Relaxed structures: Cmce BaB2Se6(001) on Fd-3m Si(111)

3 cells of BaB2Se6(001) on 10 of Si(111), with [1-10] along [1-21]; the film is strained by +1.4% and −3.3% in the plane and +0.8% along its normal. The learned potential PET-MAD placed the film on the substrate, for up to three pairs of terminations. DFT then relaxed up to 6 Å on each side of the interface, with the rest of the substrate held and the rest of the film rigid, and the same atoms of each slab alone.

The interface (24 B, 12 Ba, 10 H, 72 Se and 160 Si atoms), relaxed in r2SCAN+rVV10:
278
Lattice="0 6.6516 0 -19.2015 0 0 0 0 60.48" pbc="T T F"
H -19.19 0.006 7.767
H -15.35 0.006 7.767
H -11.509 0.006 7.767
H -7.669 0.006 7.767
H -3.829 0.006 7.767
H -17.27 3.332 7.767
H -13.429 3.332 7.767
H -9.589 3.332 7.767
H -5.749 3.332 7.767
H -1.909 3.332 7.767
Si -19.193 0.004 9.26
Si -15.352 0.004 9.26
Si -11.512 0.004 9.26
Si -7.672 0.004 9.26
Si -3.832 0.004 9.26
Si -17.273 3.33 9.26
Si -13.432 3.33 9.26
Si -9.592 3.33 9.26
Si -5.752 3.33 9.26
Si -1.911 3.33 9.26
Si -17.274 1.111 10.017
Si -13.433 1.111 10.017
Si -9.593 1.111 10.017
Si -5.753 1.111 10.017
Si -1.913 1.111 10.017
Si -19.194 4.437 10.017
Si -15.354 4.437 10.017
Si -11.513 4.437 10.017
Si -7.673 4.437 10.017
Si -3.833 4.437 10.017
Si -17.272 1.112 12.366
Si -13.432 1.112 12.366
Si -9.591 1.112 12.366
Si -5.751 1.112 12.366
Si -1.911 1.112 12.366
Si -19.192 4.438 12.366
Si -15.352 4.438 12.366
Si -11.512 4.438 12.366
Si -7.671 4.438 12.366
Si -3.831 4.438 12.366
Si -19.192 2.22 13.145
Si -15.352 2.22 13.145
Si -11.511 2.22 13.145
Si -7.671 2.22 13.145
Si -3.831 2.22 13.145
Si -17.272 5.546 13.145
Si -13.431 5.546 13.145
Si -9.591 5.546 13.145
Si -5.751 5.546 13.145
Si -1.911 5.546 13.145
Si -15.361 2.217 15.492
Si -11.521 2.217 15.492
Si -7.681 2.217 15.492
Si -3.84 2.217 15.492
Si 0 2.217 15.492
Si -17.281 5.543 15.492
Si -13.441 5.543 15.492
Si -9.601 5.543 15.492
Si -5.76 5.543 15.492
Si -1.92 5.543 15.492
Si -15.361 0 16.276
Si -11.521 0 16.276
Si -7.681 0 16.276
Si -3.84 0 16.276
Si 0 0 16.276
Si -17.281 3.326 16.276
Si -13.441 3.326 16.276
Si -9.601 3.326 16.276
Si -5.76 3.326 16.276
Si -1.92 3.326 16.276
Si -15.361 0 18.627
Si -11.521 0 18.627
Si -7.681 0 18.627
Si -3.84 0 18.627
Si 0 0 18.627
Si -17.281 3.326 18.627
Si -13.441 3.326 18.627
Si -9.601 3.326 18.627
Si -5.76 3.326 18.627
Si -1.92 3.326 18.627
Si -17.281 1.109 19.411
Si -13.441 1.109 19.411
Si -9.601 1.109 19.411
Si -5.76 1.109 19.411
Si -1.92 1.109 19.411
Si -15.361 4.434 19.411
Si -11.521 4.434 19.411
Si -7.681 4.434 19.411
Si -3.84 4.434 19.411
Si 0 4.434 19.411
Si -17.281 1.109 21.763
Si -13.441 1.109 21.763
Si -9.601 1.109 21.763
Si -5.76 1.109 21.763
Si -1.92 1.109 21.763
Si -15.361 4.434 21.763
Si -11.521 4.434 21.763
Si -7.681 4.434 21.763
Si -3.84 4.434 21.763
Si 0 4.434 21.763
Si -15.361 2.217 22.547
Si -11.521 2.217 22.547
Si -7.681 2.217 22.547
Si -3.84 2.217 22.547
Si 0 2.217 22.547
Si -17.281 5.543 22.547
Si -13.441 5.543 22.547
Si -9.601 5.543 22.547
Si -5.76 5.543 22.547
Si -1.92 5.543 22.547
Si -15.361 2.217 24.899
Si -11.521 2.217 24.899
Si -7.681 2.217 24.899
Si -3.84 2.217 24.899
Si 0 2.217 24.899
Si -17.281 5.543 24.899
Si -13.441 5.543 24.899
Si -9.601 5.543 24.899
Si -5.76 5.543 24.899
Si -1.92 5.543 24.899
Si -15.361 0 25.683
Si -11.521 0 25.683
Si -7.681 0 25.683
Si -3.84 0 25.683
Si 0 0 25.683
Si -17.281 3.326 25.683
Si -13.441 3.326 25.683
Si -9.601 3.326 25.683
Si -5.76 3.326 25.683
Si -1.92 3.326 25.683
Si -11.53 0.02 28.047
Si -7.71 0.003 28.01
Si -17.245 3.344 28.036
Si -9.645 3.327 28.042
Si -1.953 3.325 28.027
Si -3.849 6.613 28.027
Si -0.004 6.632 27.993
Si -5.753 3.33 28.056
Si -13.45 3.363 28.078
Si -15.353 6.643 28.068
Si -17.309 1.112 28.737
Si -1.918 1.088 28.721
Si -19.199 4.407 28.732
Si -13.45 1.144 28.843
Si -5.771 1.082 28.755
Si -7.711 4.435 28.766
Si -9.605 1.112 28.85
Si -3.832 4.43 28.939
Si -11.537 4.477 28.898
Si -15.37 4.449 28.982
Si -1.938 1.11 31.034
Si -5.791 1.086 31.081
Si -17.328 1.157 31.064
Si -0.023 4.443 31.063
Si -7.701 4.469 31.095
Si -13.357 1.206 31.19
Si -9.645 1.179 31.209
Si -11.482 4.432 31.279
Si -3.784 4.455 31.377
Si -15.372 4.448 31.478
Si -3.859 2.147 31.831
Si -0.075 2.237 31.84
Si -7.651 2.267 31.839
Si -5.8 5.52 31.913
Si -17.387 5.628 31.885
Si -15.4 2.096 32.006
Si -9.555 5.612 32.014
Si -1.802 5.631 31.988
Si -13.384 5.666 32.036
Si -11.485 2.265 32.194
Se -3.687 1.248 33.923
Se -16.294 1.079 33.992
Se -0.542 5.604 34.013
Se -7.537 2.158 34.123
Se -6.486 5.562 34.109
Se -0.363 2.32 34.217
Se -10.055 5.471 34.317
Se -13.073 6.56 34.276
Se -13.811 3.583 34.67
B -2.369 2.408 34.916
B -6.697 3.761 35.06
Se -3.032 4.29 35.231
B -14.783 0.563 35.265
B -0.447 0.506 35.399
Ba -10.764 2.36 35.496
B -13.228 5.111 35.898
B -8.772 5.72 35.907
Ba -17.154 3.539 36.148
Se -5.03 3.554 36.336
Se -18.091 0.07 36.512
Se -14.139 2.05 36.466
Se -1.943 1.276 36.568
Ba -5.275 0.238 36.694
Se -7.985 4.076 36.69
Se -14.956 5.835 36.752
Se -8.513 0.645 36.909
Se -11.751 4.978 37.153
Se -10.572 1.141 39.488
Se -16.972 3.358 39.488
Se -4.171 5.575 39.488
Se -7.429 0.533 39.981
Se -3.718 2.042 39.976
Se -13.83 2.751 39.981
Se -10.119 4.26 39.976
Se -1.029 4.968 39.981
Se -16.519 6.477 39.976
B -4.286 0.373 40.956
B -9.216 0.575 40.953
Ba -0.35 1.584 40.955
B -10.686 2.591 40.956
B -15.617 2.793 40.953
Ba -6.751 3.801 40.955
B -17.087 4.808 40.956
B -2.816 5.01 40.953
Ba -13.151 6.019 40.955
Se -6.071 0.423 41.929
Se -16.182 1.12 41.932
Se -12.472 2.64 41.929
Se -3.381 3.338 41.932
Se -18.872 4.857 41.929
Se -9.782 5.555 41.932
Se -9.333 2.023 42.425
Se -15.734 4.241 42.425
Se -2.933 6.458 42.425
Se -18.94 2.025 44.673
Se -6.139 4.242 44.673
Se -12.539 6.459 44.673
Se -15.679 0.42 45.167
Se -6.586 1.122 45.165
Se -2.878 2.637 45.167
Se -12.986 3.339 45.165
Se -9.278 4.854 45.167
Se -0.185 5.556 45.165
B -13.893 0.374 46.14
B -18.824 0.576 46.146
Ba -9.962 1.581 46.143
B -1.092 2.591 46.14
B -6.023 2.793 46.146
Ba -16.362 3.798 46.143
B -7.493 4.808 46.14
B -12.424 5.01 46.146
Ba -3.561 6.015 46.143
Se -17.037 0.541 47.117
Se -13.327 2.042 47.122
Se -4.236 2.758 47.117
Se -0.526 4.259 47.122
Se -10.636 4.975 47.117
Se -6.926 6.477 47.122
Se -0.978 1.142 47.611
Se -7.379 3.359 47.611
Se -13.779 5.576 47.611
Se -10.423 1.254 49.813
Se -16.824 3.471 49.813
Se -4.023 5.688 49.813
Se -7.336 0.477 50.401
Se -3.763 2.186 50.39
Se -13.736 2.694 50.401
Se -10.163 4.403 50.39
Se -0.935 4.911 50.401
Se -16.564 6.62 50.39
Ba -0.29 1.627 51.04
Ba -6.691 3.845 51.04
Ba -13.091 6.062 51.04
B -4.19 0.451 51.33
B -9.131 0.66 51.338
B -10.59 2.668 51.33
B -15.531 2.877 51.338
B -16.991 4.885 51.33
B -2.73 5.094 51.338
Se -5.95 0.336 52.337
Se -16.25 1.282 52.344
Se -12.351 2.554 52.337
Se -3.449 3.499 52.344
Se -18.752 4.771 52.337
Se -9.849 5.716 52.344
Se -9.169 2.165 52.732
Se -15.57 4.383 52.732
Se -2.769 6.6 52.732

The strained slab of Cmce BaB2Se6(001) alone (24 B, 12 Ba and 72 Se atoms), relaxed in r2SCAN+rVV10:
108
Lattice="0 6.6516 0 -19.2015 0 0 0 0 32" pbc="T T F"
Se -18.785 2.135 6.836
Se -5.985 4.353 6.838
Se -12.384 6.569 6.837
Se -15.577 0.315 7.217
Se -6.654 1.238 7.212
Se -2.776 2.533 7.217
Se -13.054 3.454 7.212
Se -9.177 4.75 7.217
Se -0.255 5.673 7.211
B -13.814 0.409 8.233
B -18.758 0.625 8.226
B -1.012 2.627 8.232
B -5.958 2.843 8.227
B -7.414 4.845 8.234
B -12.357 5.059 8.227
Ba -9.91 1.587 8.498
Ba -16.31 3.803 8.498
Ba -3.51 6.022 8.499
Se -16.956 0.444 9.156
Se -13.375 2.145 9.171
Se -4.156 2.663 9.156
Se -0.575 4.363 9.17
Se -10.555 4.879 9.158
Se -6.975 6.58 9.171
Se -0.877 1.197 9.743
Se -7.278 3.414 9.744
Se -13.678 5.63 9.743
Se -10.605 1.105 11.94
Se -17.005 3.322 11.94
Se -4.204 5.539 11.94
Se -7.462 0.498 12.434
Se -3.751 2.007 12.428
Se -13.863 2.715 12.434
Se -10.152 4.224 12.428
Se -1.062 4.932 12.434
Se -16.552 6.441 12.428
B -4.319 0.338 13.409
B -9.249 0.54 13.405
Ba -0.383 1.548 13.408
B -10.719 2.555 13.409
B -15.649 2.757 13.405
Ba -6.784 3.766 13.408
B -17.12 4.772 13.409
B -2.849 4.974 13.405
Ba -13.184 5.983 13.408
Se -6.104 0.387 14.382
Se -16.215 1.085 14.384
Se -12.504 2.604 14.382
Se -3.414 3.302 14.384
Se -18.905 4.822 14.382
Se -9.815 5.519 14.384
Se -9.366 1.988 14.877
Se -15.766 4.205 14.877
Se -2.965 6.422 14.877
Se -18.972 1.989 17.125
Se -6.171 4.206 17.125
Se -12.572 6.423 17.125
Se -15.712 0.384 17.62
Se -6.619 1.086 17.617
Se -2.911 2.601 17.62
Se -13.019 3.303 17.617
Se -9.311 4.819 17.62
Se -0.218 5.52 17.617
B -13.926 0.338 18.592
B -18.857 0.54 18.598
Ba -9.995 1.545 18.596
B -1.125 2.555 18.592
B -6.056 2.757 18.598
Ba -16.395 3.762 18.596
B -7.526 4.773 18.592
B -12.456 4.974 18.598
Ba -3.594 5.979 18.596
Se -17.069 0.505 19.57
Se -13.36 2.006 19.575
Se -4.268 2.722 19.57
Se -0.559 4.224 19.575
Se -10.669 4.939 19.57
Se -6.959 6.441 19.575
Se -1.011 1.106 20.063
Se -7.412 3.323 20.063
Se -13.812 5.541 20.063
Se -10.456 1.218 22.265
Se -16.857 3.435 22.265
Se -4.056 5.652 22.265
Se -3.796 2.15 22.842
Se -10.196 4.367 22.842
Se -16.597 6.584 22.842
Se -7.369 0.441 22.854
Se -13.769 2.658 22.854
Se -0.968 4.876 22.854
Ba -0.323 1.592 23.492
Ba -6.723 3.809 23.492
Ba -13.124 6.026 23.492
B -4.223 0.415 23.782
B -9.163 0.624 23.791
B -10.623 2.632 23.782
B -15.564 2.841 23.791
B -17.023 4.85 23.782
B -2.763 5.058 23.791
Se -5.983 0.301 24.789
Se -16.283 1.246 24.796
Se -12.384 2.518 24.789
Se -3.482 3.464 24.796
Se -18.784 4.735 24.789
Se -9.882 5.681 24.796
Se -9.202 2.13 25.185
Se -15.602 4.347 25.185
Se -2.801 6.564 25.185
